LiGa2PSe2 (I-4m2)

This crystal was built from AgIn2PSe2 (I-4m2; itself a constructed crystal) by replacing In by Ga, then replacing Ag by Li.

How was it computed?
The geometry is from r2SCAN (VASP, 520 eV cutoff) under symmetry constraints. Single-point runs followed with the hybrid HSE06 (VASP). Values from PBEsol (VASP) follow a separate relaxation.

Computing times, on virtual CPUs of a shared AMD EPYC server
Method | k-points | One run
r2SCAN (VASP) | 7×7×7 | not given
PBEsol (VASP) | 7×7×7 | not given
MS2 (GPAW) | 7×7×7 | 7.2 min on 4 CPUs
HSE06 (VASP) | 4×4×4 | not given
HSE06+BSE (VASP) | 7×7×7 | not given
One run is the wall time to compute the 6-atom cell from scratch, at fixed geometry with those k-points, plus any analysis of its bands, orbitals and charges, which differs between methods. The time of a method with +BSE in its name includes its semilocal bands and screening, but not the run whose gap it borrows.

The formation energy's elemental references include orthorhombic P. Optical values are for the mean permittivity over polarisations, from direct transitions, broadened by 0.1 eV or more, and lack excitons, local fields and phonons. They have a k-mesh of their own (12×12×12), which can leave them a few per cent off. For HSE06 they come from the transitions of r2SCAN, all moved by the difference between the direct gaps, which can jump by a few tenths of an eV where that gap changes its k-point or its bands. The onset of absorption is not the band gap. In tests on known crystals, it was typically 23% too low in PBEsol and 8% too low in r2SCAN, but 9% too high with the hybrid HSE06. In tests on transparent crystals, the index at 589 nm was typically 11% too high in PBEsol and 6% too high in r2SCAN, and 3 or 4% off with the hybrid HSE06.

Where are the atoms?
The crystal is tetragonal (I-4m2). Its primitive cell in fractional coordinates:
a, b, c = 3.893, 3.893, 9.178 Å; α, β, γ = 102.24°, 77.76°, 90°
P 0.25 0.25 0.5
Se 0.5905 0.9095 0.819
Se 0.9095 0.5905 0.181
Li 0 0 0
Ga 0.3266 0.6734 0.3468
Ga 0.6734 0.3266 0.6532

What does the calculation predict?
Property | Method and value
Band gap (eV) | r2SCAN gives 1.82, HSE06 gives 2.36, PBEsol gives 1.30
Formation energy (eV/atom) | r2SCAN gives −0.870, PBEsol gives −0.710
Volume per atom (Å³) | r2SCAN gives 22.12, PBEsol gives 21.88
Onset of strong absorption (10 per μm), in eV | r2SCAN gives 3.05, HSE06 gives 3.50, PBEsol gives 2.60
Reflectance at 589 nm (%) | r2SCAN gives 23.9, HSE06 gives 21.2, PBEsol gives 27.9
Refractive index at 589 nm | r2SCAN gives 2.91, HSE06 gives 2.70, PBEsol gives 3.23

In r2SCAN the gap is direct; the valence edge is mainly Se p and P p; the conduction edge is mainly Ga s and Se s.

What is known of its stability?
At 0 K, PBEsol finds no imaginary vibration at the zone centre.